Relaxed structures from a DFT study of interstitial O at the coincidence interface of B20 CoSi(001) with two sheets of graphene

They can include metastable forms and reference structures, such as a clean host or a free molecule. Learned potentials proposed many of the starting structures, and made any amorphous part.

A periodic cell (Co64OSi64), relaxed in r2SCAN+rVV10:
129
Lattice="0 8.7481 8.7481 8.7481 0 8.7481 8.7481 8.7481 0" pbc="T T T"
Si 5.054 5.056 1.513
Co 5.91 7.195 1.536
Si 9.428 9.431 1.51
Co 1.529 2.823 1.583
Co 3.738 3.745 2.848
Co 8.109 8.106 2.818
Si 2.87 1.504 2.888
Si 7.228 5.883 2.872
Co 5.014 1.556 3.748
Si 1.515 3.7 3.705
Si 5.876 3.697 3.708
Co 5.014 5.929 3.746
Co 9.347 5.957 3.716
Si 5.884 8.06 3.687
Si 10.247 8.072 3.692
Co 9.398 10.296 3.736
Co 2.827 5.021 5.027
Co 7.19 5.021 5.024
Co 7.237 9.35 4.986
Co 11.574 9.399 5.02
Si 3.695 2.878 5.07
Si 8.06 7.24 5.071
Si 3.695 7.252 5.069
Si 8.136 11.635 5.052
Co 5.922 2.834 5.933
Si 5.054 5.065 5.889
Si 9.396 5.082 5.893
Co 1.558 7.215 5.927
Co 5.921 7.203 5.933
Co 10.278 7.217 5.939
Si 5.076 9.404 5.874
Si 9.442 9.428 5.884
Si 13.807 9.447 5.885
Co 6.134 11.399 5.933
Co 10.306 11.579 5.935
Si 9.432 13.819 5.889
Co 3.736 3.744 7.207
Co 8.097 3.744 7.215
Co 3.735 8.114 7.214
Co 8.123 8.095 7.22
Co 12.488 8.113 7.205
Si 11.625 10.254 7.248
Co 8.134 12.498 7.225
Si 7.241 1.505 7.25
Si 2.871 5.887 7.254
Si 7.236 5.884 7.261
Si 11.601 5.892 7.253
Si 7.305 10.207 7.298
Co 9.373 1.543 8.122
Si 5.876 3.697 8.07
Si 10.195 3.697 8.133
Co 5.013 5.928 8.119
Co 9.375 5.934 8.131
Co 13.773 5.885 8.084
Si 1.504 8.071 8.071
Si 5.885 8.063 8.075
Si 10.258 8.064 8.08
Si 14.625 8.068 8.072
Co 5.031 10.296 8.137
Co 9.408 10.293 8.129
Co 13.76 10.3 8.112
Si 5.928 12.406 8.128
Si 10.259 12.446 8.074
Co 9.388 14.681 8.112
Si 8.061 2.87 9.44
Co 7.201 5.018 9.399
Co 11.56 5.04 9.421
Si 12.445 7.242 9.429
Si 3.694 7.251 9.438
Co 2.827 9.381 9.413
Co 7.206 9.382 9.417
Co 11.579 9.383 9.384
Co 15.948 9.387 9.389
Si 8.076 11.621 9.448
Si 12.44 11.623 9.424
Co 7.207 13.773 9.407
Co 11.574 13.768 9.393
Si 8.06 15.996 9.429
Si 8.067 7.246 9.454
Si 3.682 11.588 9.512
Si 13.812 9.429 10.248
Si 9.424 13.821 10.248
Si 13.811 13.813 10.249
Si 9.428 5.073 10.272
Co 5.928 7.205 10.308
Co 10.304 7.204 10.315
Si 5.066 9.431 10.273
Si 9.44 9.435 10.267
Co 5.933 11.569 10.329
Co 10.299 11.587 10.301
Co 14.678 11.57 10.279
Co 10.292 15.96 10.294
Co 8.126 3.744 11.576
Si 7.252 5.889 11.632
Si 11.622 5.889 11.64
Co 3.74 8.115 11.58
Co 8.122 8.118 11.589
Co 12.489 8.111 11.58
Si 11.617 10.217 11.568
Si 16.004 10.249 11.619
Si 7.257 10.258 11.639
Co 8.094 12.489 11.579
Co 12.478 12.492 11.556
Si 11.617 14.652 11.597
Si 5.886 8.081 12.442
Si 14.674 12.429 12.378
Si 10.197 12.497 12.419
Co 9.388 5.934 12.502
Si 10.263 8.076 12.457
Co 9.406 10.313 12.498
Co 13.777 10.291 12.471
Co 13.771 14.682 12.478
Si 12.194 11.589 13.576
Co 11.448 13.89 13.709
Si 8.07 7.253 13.816
Co 7.21 9.402 13.768
Co 11.591 9.42 13.787
Si 8.06 11.629 13.817
Co 15.929 13.756 13.767
Si 12.416 16.028 13.79
Si 9.431 9.441 14.64
O 13.312 12.329 14.613
Si 13.725 13.997 14.611
Co 10.279 11.6 14.714
Co 14.686 16.001 14.675
Co 8.109 8.111 15.952
Si 11.61 10.256 16.039
Si 15.985 14.608 15.987
Co 12.372 12.477 16.214

A periodic cell (C60Co48OSi48), relaxed in r2SCAN+rVV10 with the first 46 atoms held:
157
Lattice="8.7486 0 0 0 8.7486 0 1.9064 1.4703 21.3063" pbc="T T T"
C 3.593 1.201 15.536
C 2.238 1.596 15.544
C 1.842 2.95 15.548
C 3.99 8.596 15.549
C 5.925 1.786 15.564
C 4.571 2.179 15.555
C 8.259 2.369 15.584
C 6.903 2.764 15.576
C 9.238 3.348 15.565
C 4.177 3.535 15.566
C 2.821 3.928 15.556
C 6.508 4.119 15.555
C 5.155 4.514 15.559
C 8.843 4.702 15.559
C 7.488 5.097 15.554
C 2.426 5.284 15.564
C 9.821 5.679 15.573
C 4.761 5.868 15.554
C 3.407 6.262 15.568
C 7.092 6.451 15.572
C 5.738 6.847 15.556
C 9.427 7.034 15.595
C 8.072 7.43 15.605
C 3.01 7.617 15.573
C 1.655 8.012 15.579
C 5.343 8.201 15.555
C 7.677 8.786 15.586
C 6.32 9.18 15.57
C 10.008 9.366 15.568
C 8.655 9.762 15.577
Co 3.533 2.921 18.769
Co 7.903 2.899 18.754
Si 2.714 5.113 18.761
Si 7.092 5.099 18.757
Co 3.523 7.294 18.759
Co 7.903 7.28 18.751
Si 2.715 9.491 18.763
Si 7.088 9.472 18.757
Si 5.713 2.848 19.347
Si 10.085 2.848 19.347
Si 5.711 7.226 19.334
Si 10.083 7.224 19.342
Co 4.876 5.074 19.565
Co 9.248 5.068 19.566
Co 4.873 9.445 19.571
Co 9.249 9.444 19.57
Co 3.858 0.489 0.413
Co 8.232 0.488 0.413
Si 2.978 2.716 0.361
Si 7.352 2.715 0.362
Co 3.858 4.863 0.411
Co 8.231 4.862 0.412
Si 2.979 7.088 0.361
Si 7.352 7.088 0.362
Co 1.658 1.398 1.698
Co 6.032 1.397 1.695
Si 0.792 3.543 1.744
Si 5.164 3.542 1.742
Co 1.659 5.771 1.696
Co 6.031 5.77 1.696
Si 0.792 7.917 1.742
Si 5.165 7.915 1.741
Si 3.798 1.354 2.549
Si 8.174 5.726 2.548
Si 8.175 1.352 2.55
Co 2.931 3.588 2.6
Co 7.303 3.585 2.596
Si 3.799 5.726 2.551
Co 2.931 7.961 2.595
Co 7.304 7.961 2.595
Si 1.611 0.53 3.923
Si 5.987 0.535 3.917
Co 0.744 2.673 3.877
Co 5.111 2.676 3.876
Si 1.612 4.908 3.922
Si 5.984 4.906 3.923
Co 0.744 7.049 3.871
Co 5.114 7.047 3.873
Si 2.974 2.724 4.74
Si 7.353 2.717 4.725
Si 2.978 7.1 4.731
Si 7.359 7.09 4.725
Co 3.847 0.49 4.776
Co 8.222 0.479 4.776
Co 3.842 4.861 4.795
Co 8.22 4.86 4.768
Co 6.042 1.404 6.048
Co 1.684 5.775 6.047
Co 6.052 5.783 6.049
Co 1.685 1.386 6.055
Si 0.801 3.549 6.107
Si 5.159 3.552 6.12
Si 0.796 7.907 6.136
Si 5.174 7.927 6.102
Si 8.168 1.32 6.909
Si 3.817 1.352 6.913
Co 7.291 3.566 6.917
Si 3.802 5.75 6.934
Si 8.197 5.708 6.913
Co 7.308 7.934 6.926
Co 2.93 7.963 6.936
Co 2.917 3.613 6.97
Co 0.745 2.611 8.156
Co 5.143 2.68 8.221
Co 5.185 7.075 8.2
Co 0.822 6.974 8.257
Si 6.027 4.913 8.384
Si 5.998 9.281 8.421
Si 1.624 9.238 8.471
Si 1.632 4.802 8.611
Si 2.979 2.593 9.039
Si 7.37 2.612 9.017
Co 8.178 4.792 8.995
Si 7.395 6.982 9.028
Co 3.829 9.244 9.041
Co 8.183 9.167 9.016
Co 3.942 4.98 9.065
Si 3.036 7.077 9.059
O 2.544 3.993 9.947
C 3.538 1.18 12.306
C 7.226 1.369 12.27
C 5.871 1.763 12.278
C 9.56 1.952 12.332
C 8.205 2.346 12.313
C 5.475 3.117 12.315
C 7.809 3.7 12.316
C 6.454 4.096 12.312
C 8.79 4.679 12.342
C 6.059 5.449 12.31
C 4.704 5.844 12.333
C 8.393 6.034 12.313
C 7.037 6.427 12.288
C 9.371 7.011 12.314
C 4.31 7.199 12.318
C 2.956 7.594 12.326
C 6.642 7.782 12.262
C 5.287 8.176 12.271
C 8.977 8.366 12.274
C 7.621 8.761 12.251
C 2.559 8.948 12.31
C 1.207 9.345 12.303
C 4.894 9.532 12.268
C 3.143 2.534 12.369
C 1.788 2.929 12.392
C 4.122 3.512 12.367
C 1.393 4.284 12.406
C 3.726 4.867 12.385
C 2.371 5.262 12.407
C 1.976 6.614 12.352
Co 7.018 4.156 20.85
Co 7.018 8.529 20.849
Si 3.525 2.019 20.86
Si 7.898 2.014 20.856
Co 2.643 4.162 20.852
Si 3.525 6.394 20.856
Si 7.898 6.39 20.854
Co 2.642 8.534 20.851

A periodic cell (C60Co48OSi48), relaxed in r2SCAN+rVV10 with the first 46 atoms held:
157
Lattice="8.7486 0 0 0 8.7486 0 1.9064 1.4703 21.3063" pbc="T T T"
C 3.593 1.201 15.536
C 2.238 1.596 15.544
C 1.842 2.95 15.548
C 3.99 8.596 15.549
C 5.925 1.786 15.564
C 4.571 2.179 15.555
C 8.259 2.369 15.584
C 6.903 2.764 15.576
C 9.238 3.348 15.565
C 4.177 3.535 15.566
C 2.821 3.928 15.556
C 6.508 4.119 15.555
C 5.155 4.514 15.559
C 8.843 4.702 15.559
C 7.488 5.097 15.554
C 2.426 5.284 15.564
C 9.821 5.679 15.573
C 4.761 5.868 15.554
C 3.407 6.262 15.568
C 7.092 6.451 15.572
C 5.738 6.847 15.556
C 9.427 7.034 15.595
C 8.072 7.43 15.605
C 3.01 7.617 15.573
C 1.655 8.012 15.579
C 5.343 8.201 15.555
C 7.677 8.786 15.586
C 6.32 9.18 15.57
C 10.008 9.366 15.568
C 8.655 9.762 15.577
Co 3.533 2.921 18.769
Co 7.903 2.899 18.754
Si 2.714 5.113 18.761
Si 7.092 5.099 18.757
Co 3.523 7.294 18.759
Co 7.903 7.28 18.751
Si 2.715 9.491 18.763
Si 7.088 9.472 18.757
Si 5.713 2.848 19.347
Si 10.085 2.848 19.347
Si 5.711 7.226 19.334
Si 10.083 7.224 19.342
Co 4.876 5.074 19.565
Co 9.248 5.068 19.566
Co 4.873 9.445 19.571
Co 9.249 9.444 19.57
Co 3.856 0.489 0.416
Co 8.231 0.489 0.417
Si 2.977 2.717 0.363
Si 7.351 2.715 0.364
Co 3.856 4.864 0.415
Co 8.23 4.863 0.415
Si 2.977 7.09 0.365
Si 7.351 7.089 0.364
Co 1.657 1.4 1.703
Co 6.03 1.398 1.699
Si 0.79 3.544 1.747
Si 5.163 3.543 1.744
Co 1.656 5.774 1.7
Co 6.03 5.772 1.698
Si 0.791 7.92 1.748
Si 5.163 7.917 1.745
Si 3.796 1.353 2.555
Si 8.173 1.356 2.555
Co 2.928 3.588 2.604
Co 7.302 3.589 2.6
Si 3.797 5.729 2.553
Si 8.173 5.73 2.552
Co 2.928 7.965 2.605
Co 7.303 7.964 2.6
Si 1.614 0.537 3.94
Si 5.982 0.534 3.924
Co 0.746 2.675 3.885
Co 5.111 2.673 3.878
Si 1.614 4.913 3.93
Si 5.982 4.908 3.924
Co 5.111 7.05 3.879
Co 0.745 7.051 3.882
Si 2.976 2.716 4.742
Si 7.35 2.726 4.731
Si 2.976 7.098 4.745
Si 7.353 7.096 4.728
Co 3.84 0.49 4.796
Co 8.221 0.495 4.782
Co 3.841 4.865 4.785
Co 8.221 4.87 4.781
Co 1.686 1.396 6.102
Co 6.04 1.403 6.056
Si 5.16 3.546 6.114
Si 0.798 3.559 6.102
Co 1.677 5.778 6.076
Co 6.052 5.773 6.052
Si 0.794 7.919 6.122
Si 5.168 7.914 6.11
Si 8.162 1.347 6.924
Co 2.933 3.573 6.943
Co 7.274 3.592 6.921
Si 3.807 5.714 6.933
Si 8.191 5.722 6.934
Co 7.308 7.937 6.916
Si 3.826 1.326 6.955
Co 2.917 7.958 6.965
Co 0.731 2.711 8.151
Co 5.147 2.667 8.229
Co 5.175 7.007 8.19
Co 0.809 7.057 8.253
Si 6.025 9.262 8.377
Si 1.633 4.894 8.474
Si 6.011 4.875 8.456
Si 1.55 9.274 8.475
Si 7.368 2.641 9.033
Co 8.201 4.823 9.02
Si 7.379 6.987 9.023
Co 3.974 9.073 9.047
Co 8.138 9.188 9.028
Si 3.021 2.776 9.064
Co 3.839 4.846 9.07
Si 3.023 6.976 9.059
O 2.486 1.306 9.775
C 7.217 1.344 12.293
C 5.863 1.738 12.294
C 9.551 1.926 12.334
C 8.198 2.322 12.308
C 3.136 2.508 12.341
C 1.781 2.904 12.323
C 5.469 3.092 12.289
C 4.114 3.485 12.29
C 7.801 3.676 12.277
C 6.445 4.071 12.273
C 1.386 4.258 12.278
C 8.78 4.655 12.256
C 3.718 4.841 12.257
C 2.362 5.237 12.271
C 6.051 5.425 12.264
C 4.698 5.821 12.265
C 8.385 6.011 12.259
C 7.029 6.404 12.264
C 1.967 6.592 12.292
C 9.363 6.988 12.285
C 4.302 7.174 12.303
C 2.947 7.571 12.327
C 6.633 7.758 12.27
C 5.28 8.153 12.293
C 8.969 8.343 12.297
C 7.613 8.738 12.274
C 1.199 9.321 12.348
C 4.884 9.508 12.31
C 3.531 1.154 12.365
C 2.552 8.924 12.371
Si 3.524 2.02 20.863
Si 7.897 2.015 20.858
Co 2.643 4.162 20.854
Co 7.017 4.157 20.852
Si 3.524 6.395 20.858
Si 7.897 6.39 20.855
Co 2.642 8.535 20.853
Co 7.016 8.53 20.851

A periodic cell (C60Co48OSi48), relaxed in r2SCAN+rVV10 with the first 46 atoms held:
157
Lattice="8.7486 0 0 0 8.7486 0 1.9064 1.4703 21.3063" pbc="T T T"
C 3.593 1.201 15.536
C 2.238 1.596 15.544
C 1.842 2.95 15.548
C 3.99 8.596 15.549
C 5.925 1.786 15.564
C 4.571 2.179 15.555
C 8.259 2.369 15.584
C 6.903 2.764 15.576
C 9.238 3.348 15.565
C 4.177 3.535 15.566
C 2.821 3.928 15.556
C 6.508 4.119 15.555
C 5.155 4.514 15.559
C 8.843 4.702 15.559
C 7.488 5.097 15.554
C 2.426 5.284 15.564
C 9.821 5.679 15.573
C 4.761 5.868 15.554
C 3.407 6.262 15.568
C 7.092 6.451 15.572
C 5.738 6.847 15.556
C 9.427 7.034 15.595
C 8.072 7.43 15.605
C 3.01 7.617 15.573
C 1.655 8.012 15.579
C 5.343 8.201 15.555
C 7.677 8.786 15.586
C 6.32 9.18 15.57
C 10.008 9.366 15.568
C 8.655 9.762 15.577
Co 3.533 2.921 18.769
Co 7.903 2.899 18.754
Si 2.714 5.113 18.761
Si 7.092 5.099 18.757
Co 3.523 7.294 18.759
Co 7.903 7.28 18.751
Si 2.715 9.491 18.763
Si 7.088 9.472 18.757
Si 5.713 2.848 19.347
Si 10.085 2.848 19.347
Si 5.711 7.226 19.334
Si 10.083 7.224 19.342
Co 4.876 5.074 19.565
Co 9.248 5.068 19.566
Co 4.873 9.445 19.571
Co 9.249 9.444 19.57
Co 3.857 0.486 0.413
Co 8.23 0.486 0.414
Si 2.977 2.714 0.36
Si 7.351 2.713 0.362
Co 3.857 4.862 0.412
Co 8.231 4.861 0.412
Si 2.977 7.087 0.363
Si 7.351 7.086 0.362
Co 1.658 1.395 1.698
Co 6.03 1.394 1.697
Si 0.79 3.541 1.742
Si 5.163 3.539 1.741
Co 1.656 5.769 1.697
Co 6.03 5.769 1.695
Si 0.79 7.914 1.745
Si 5.163 7.914 1.743
Si 8.172 1.35 2.549
Si 3.796 5.725 2.549
Si 3.797 1.349 2.552
Co 2.929 3.584 2.596
Co 7.302 3.584 2.596
Si 8.173 5.723 2.55
Co 2.929 7.96 2.601
Co 7.301 7.957 2.597
Si 1.61 0.53 3.923
Si 5.981 0.528 3.924
Co 0.742 2.672 3.872
Co 5.111 2.67 3.874
Si 1.609 4.901 3.924
Si 5.985 4.906 3.918
Co 0.742 7.044 3.878
Co 5.109 7.046 3.877
Si 2.975 2.722 4.732
Si 7.356 2.711 4.726
Si 2.972 7.094 4.741
Si 7.35 7.087 4.726
Co 3.84 0.483 4.795
Co 8.217 0.482 4.769
Co 8.22 4.849 4.777
Co 3.845 4.861 4.777
Co 1.681 1.396 6.048
Co 6.039 5.773 6.049
Co 6.048 1.404 6.05
Si 0.794 3.528 6.137
Si 5.171 3.549 6.104
Co 1.683 5.757 6.056
Si 0.797 7.919 6.109
Si 5.155 7.921 6.122
Si 8.191 1.327 6.915
Si 3.799 1.371 6.934
Co 2.927 3.585 6.937
Co 7.304 3.557 6.927
Si 3.815 5.72 6.917
Si 8.165 5.69 6.91
Co 7.287 7.934 6.919
Co 2.914 7.982 6.972
Co 5.182 2.696 8.202
Co 0.739 6.981 8.157
Co 5.137 7.046 8.223
Co 0.818 2.591 8.257
Si 5.996 4.9 8.434
Si 6.018 9.282 8.38
Si 1.623 4.858 8.475
Si 1.62 9.17 8.608
Si 7.393 2.607 9.024
Co 8.188 4.787 9.017
Si 2.971 6.962 9.04
Si 7.362 6.975 9.019
Co 8.163 9.16 9.002
Si 3.031 2.696 9.057
Co 3.823 4.861 9.051
Co 3.936 9.347 9.066
O 2.531 8.364 9.948
C 7.232 1.432 12.274
C 5.877 1.825 12.267
C 9.566 2.014 12.342
C 8.213 2.409 12.293
C 3.149 2.596 12.328
C 1.795 2.993 12.32
C 5.483 3.179 12.262
C 4.128 3.573 12.277
C 7.816 3.764 12.254
C 6.46 4.159 12.253
C 1.401 4.347 12.283
C 8.796 4.744 12.255
C 3.734 4.929 12.28
C 2.378 5.326 12.307
C 6.066 5.513 12.268
C 4.713 5.909 12.299
C 8.401 6.1 12.273
C 7.045 6.492 12.271
C 9.38 7.076 12.331
C 6.649 7.846 12.276
C 5.294 8.24 12.312
C 8.985 8.431 12.335
C 7.63 8.825 12.277
C 4.898 9.595 12.306
C 3.543 1.24 12.376
C 1.985 6.68 12.373
C 4.316 7.262 12.364
C 2.963 7.657 12.441
C 1.214 9.409 12.401
C 2.567 9.014 12.457
Co 7.018 4.155 20.85
Co 7.016 8.528 20.849
Si 3.523 2.018 20.86
Si 7.897 2.013 20.857
Co 2.642 4.161 20.851
Si 3.524 6.393 20.857
Si 7.897 6.389 20.854
Co 2.641 8.534 20.851

A periodic cell (C60Co48OSi48), relaxed in r2SCAN+rVV10 with the first 46 atoms held:
157
Lattice="8.7486 0 0 0 8.7486 0 1.9064 1.4703 21.3063" pbc="T T T"
C 3.593 1.201 15.536
C 2.238 1.596 15.544
C 1.842 2.95 15.548
C 3.99 8.596 15.549
C 5.925 1.786 15.564
C 4.571 2.179 15.555
C 8.259 2.369 15.584
C 6.903 2.764 15.576
C 9.238 3.348 15.565
C 4.177 3.535 15.566
C 2.821 3.928 15.556
C 6.508 4.119 15.555
C 5.155 4.514 15.559
C 8.843 4.702 15.559
C 7.488 5.097 15.554
C 2.426 5.284 15.564
C 9.821 5.679 15.573
C 4.761 5.868 15.554
C 3.407 6.262 15.568
C 7.092 6.451 15.572
C 5.738 6.847 15.556
C 9.427 7.034 15.595
C 8.072 7.43 15.605
C 3.01 7.617 15.573
C 1.655 8.012 15.579
C 5.343 8.201 15.555
C 7.677 8.786 15.586
C 6.32 9.18 15.57
C 10.008 9.366 15.568
C 8.655 9.762 15.577
Co 3.533 2.921 18.769
Co 7.903 2.899 18.754
Si 2.714 5.113 18.761
Si 7.092 5.099 18.757
Co 3.523 7.294 18.759
Co 7.903 7.28 18.751
Si 2.715 9.491 18.763
Si 7.088 9.472 18.757
Si 5.713 2.848 19.347
Si 10.085 2.848 19.347
Si 5.711 7.226 19.334
Si 10.083 7.224 19.342
Co 4.876 5.074 19.565
Co 9.248 5.068 19.566
Co 4.873 9.445 19.571
Co 9.249 9.444 19.57
Co 3.855 0.491 0.413
Co 8.229 0.492 0.413
Si 2.975 2.719 0.36
Si 7.349 2.718 0.363
Co 3.855 4.865 0.412
Co 8.228 4.866 0.412
Si 2.976 7.091 0.362
Si 7.349 7.091 0.363
Co 1.653 1.403 1.696
Co 6.027 1.401 1.696
Si 0.786 3.548 1.743
Si 5.162 3.546 1.743
Co 1.652 5.776 1.697
Co 6.029 5.774 1.695
Si 0.787 7.921 1.742
Si 5.162 7.92 1.741
Si 3.796 1.358 2.55
Si 8.167 1.36 2.55
Si 3.795 5.732 2.548
Co 2.924 3.591 2.596
Co 7.299 3.594 2.6
Si 8.168 5.732 2.551
Co 2.925 7.968 2.596
Co 7.299 7.967 2.595
Si 1.607 0.542 3.918
Si 5.979 0.537 3.923
Co 0.73 2.683 3.877
Co 5.111 2.681 3.878
Si 1.603 4.913 3.924
Si 5.979 4.915 3.922
Co 0.733 7.055 3.874
Co 5.112 7.056 3.872
Si 2.971 2.726 4.727
Si 7.342 2.732 4.741
Si 2.978 7.099 4.727
Si 7.345 7.108 4.731
Co 3.84 0.489 4.777
Co 8.214 0.499 4.775
Co 3.838 4.87 4.77
Co 8.21 4.869 4.794
Co 1.659 1.414 6.049
Co 6.048 5.785 6.047
Co 6.049 1.397 6.054
Si 0.776 3.561 6.122
Si 5.167 3.559 6.107
Co 1.67 5.792 6.05
Si 0.792 7.937 6.103
Si 5.161 7.916 6.134
Si 3.784 1.335 6.911
Si 8.182 1.361 6.913
Co 2.908 3.58 6.92
Si 3.811 5.719 6.919
Si 8.17 5.76 6.931
Co 2.925 7.949 6.929
Co 7.294 7.973 6.932
Co 7.282 3.624 6.972
Co 5.108 2.627 8.157
Co 0.756 2.688 8.223
Co 0.801 7.086 8.2
Co 5.18 6.988 8.257
Si 1.641 4.924 8.387
Si 1.612 9.292 8.427
Si 5.985 9.252 8.464
Si 5.989 4.814 8.608
Si 2.983 2.632 9.023
Si 7.339 2.603 9.039
Co 3.786 4.813 9.014
Si 3.009 7.006 9.035
Si 7.393 7.081 9.045
Co 3.799 9.194 9.02
Co 8.185 9.245 9.037
Co 8.304 4.988 9.062
O 6.905 4.01 9.948
C 2.624 8.862 12.247
C 3.605 1.093 12.255
C 7.291 1.282 12.334
C 5.937 1.677 12.333
C 9.624 1.864 12.312
C 3.209 2.447 12.28
C 1.854 2.842 12.298
C 4.189 3.425 12.316
C 1.457 4.196 12.307
C 3.792 4.78 12.288
C 2.435 5.174 12.271
C 4.772 5.758 12.33
C 8.457 5.945 12.327
C 2.04 6.528 12.263
C 9.435 6.923 12.274
C 4.376 7.112 12.292
C 3.021 7.506 12.258
C 6.707 7.694 12.302
C 5.354 8.09 12.286
C 9.041 8.279 12.266
C 7.686 8.675 12.283
C 1.271 9.259 12.266
C 4.96 9.446 12.268
C 8.27 2.261 12.379
C 5.542 3.031 12.388
C 7.875 3.613 12.445
C 8.852 4.59 12.362
C 6.123 5.362 12.406
C 7.101 6.34 12.351
C 6.518 4.008 12.462
Co 7.016 8.531 20.85
Si 3.522 2.021 20.86
Si 7.896 2.016 20.857
Co 2.64 4.164 20.852
Co 7.016 4.158 20.851
Si 3.523 6.396 20.857
Si 7.896 6.391 20.854
Co 2.64 8.536 20.851

A periodic cell (C60Co48OSi48), relaxed in r2SCAN+rVV10 with the first 46 atoms held:
157
Lattice="8.7486 0 0 0 8.7486 0 1.9064 1.4703 21.3063" pbc="T T T"
C 3.593 1.201 15.536
C 2.238 1.596 15.544
C 1.842 2.95 15.548
C 3.99 8.596 15.549
C 5.925 1.786 15.564
C 4.571 2.179 15.555
C 8.259 2.369 15.584
C 6.903 2.764 15.576
C 9.238 3.348 15.565
C 4.177 3.535 15.566
C 2.821 3.928 15.556
C 6.508 4.119 15.555
C 5.155 4.514 15.559
C 8.843 4.702 15.559
C 7.488 5.097 15.554
C 2.426 5.284 15.564
C 9.821 5.679 15.573
C 4.761 5.868 15.554
C 3.407 6.262 15.568
C 7.092 6.451 15.572
C 5.738 6.847 15.556
C 9.427 7.034 15.595
C 8.072 7.43 15.605
C 3.01 7.617 15.573
C 1.655 8.012 15.579
C 5.343 8.201 15.555
C 7.677 8.786 15.586
C 6.32 9.18 15.57
C 10.008 9.366 15.568
C 8.655 9.762 15.577
Co 3.533 2.921 18.769
Co 7.903 2.899 18.754
Si 2.714 5.113 18.761
Si 7.092 5.099 18.757
Co 3.523 7.294 18.759
Co 7.903 7.28 18.751
Si 2.715 9.491 18.763
Si 7.088 9.472 18.757
Si 5.713 2.848 19.347
Si 10.085 2.848 19.347
Si 5.711 7.226 19.334
Si 10.083 7.224 19.342
Co 4.876 5.074 19.565
Co 9.248 5.068 19.566
Co 4.873 9.445 19.571
Co 9.249 9.444 19.57
Co 3.856 0.488 0.416
Co 8.229 0.489 0.416
Si 2.976 2.717 0.362
Si 7.349 2.716 0.365
Co 3.856 4.863 0.415
Co 8.228 4.863 0.415
Si 2.976 7.088 0.364
Si 7.349 7.089 0.365
Co 1.655 1.399 1.7
Co 6.029 1.397 1.7
Si 0.787 3.544 1.746
Si 5.164 3.544 1.747
Co 1.654 5.772 1.7
Co 6.029 5.771 1.701
Si 0.787 7.917 1.746
Si 5.162 7.915 1.747
Si 3.797 1.355 2.552
Si 8.169 1.354 2.554
Co 2.927 3.589 2.601
Co 7.3 3.589 2.606
Si 3.797 5.729 2.554
Si 8.169 5.726 2.555
Co 2.927 7.962 2.6
Co 7.299 7.961 2.605
Si 1.606 0.532 3.923
Si 5.985 0.537 3.929
Co 0.735 2.675 3.879
Co 5.116 2.676 3.882
Si 1.606 4.908 3.925
Si 5.985 4.91 3.94
Co 0.735 7.046 3.878
Co 5.117 7.047 3.885
Si 2.976 2.721 4.729
Si 7.348 2.722 4.745
Si 2.973 7.099 4.732
Si 7.347 7.088 4.742
Co 3.843 0.495 4.782
Co 8.213 0.488 4.782
Co 3.844 4.869 4.784
Co 8.212 4.862 4.796
Co 1.675 1.396 6.051
Co 6.047 1.402 6.074
Si 0.792 3.539 6.111
Si 5.165 3.544 6.122
Co 1.663 5.776 6.058
Co 6.056 5.769 6.104
Si 0.782 7.917 6.115
Si 5.167 7.931 6.102
Si 3.811 1.349 6.935
Si 8.177 1.336 6.926
Co 2.931 3.567 6.919
Si 3.783 5.723 6.928
Co 7.303 7.941 6.939
Co 2.898 7.966 6.923
Co 7.288 3.582 6.967
Si 8.199 5.693 6.956
Co 0.797 2.627 8.188
Co 0.764 7.036 8.231
Co 5.1 7.089 8.156
Co 5.178 2.682 8.252
Si 1.65 4.885 8.389
Si 1.63 9.246 8.448
Si 5.917 4.897 8.473
Si 5.996 9.267 8.465
Si 3.001 2.626 9.027
Co 3.763 4.825 9.042
Si 2.986 7.022 9.042
Co 3.814 9.209 9.026
Si 7.393 2.586 9.052
Co 8.348 4.68 9.055
Si 7.377 7.141 9.058
Co 8.205 9.207 9.05
O 6.867 5.66 9.774
C 3.616 1.141 12.24
C 3.221 2.497 12.243
C 7.303 1.331 12.306
C 5.949 1.726 12.283
C 9.636 1.914 12.273
C 8.282 2.309 12.306
C 1.865 2.892 12.251
C 5.554 3.08 12.289
C 4.2 3.474 12.257
C 7.885 3.663 12.319
C 6.53 4.06 12.343
C 1.47 4.247 12.26
C 8.864 4.643 12.297
C 3.805 4.83 12.253
C 2.448 5.225 12.254
C 4.784 5.808 12.323
C 8.468 5.998 12.339
C 2.052 6.579 12.276
C 9.447 6.975 12.303
C 4.388 7.162 12.312
C 3.033 7.556 12.277
C 6.72 7.744 12.347
C 5.366 8.139 12.311
C 9.054 8.33 12.3
C 7.699 8.724 12.313
C 2.637 8.912 12.258
C 1.283 9.308 12.271
C 4.972 9.494 12.261
C 6.136 5.412 12.381
C 7.115 6.391 12.392
Si 3.523 2.019 20.862
Si 7.896 2.014 20.858
Co 2.641 4.162 20.853
Co 7.017 4.157 20.852
Si 3.523 6.394 20.858
Si 7.897 6.39 20.856
Co 2.64 8.534 20.853
Co 7.016 8.529 20.851
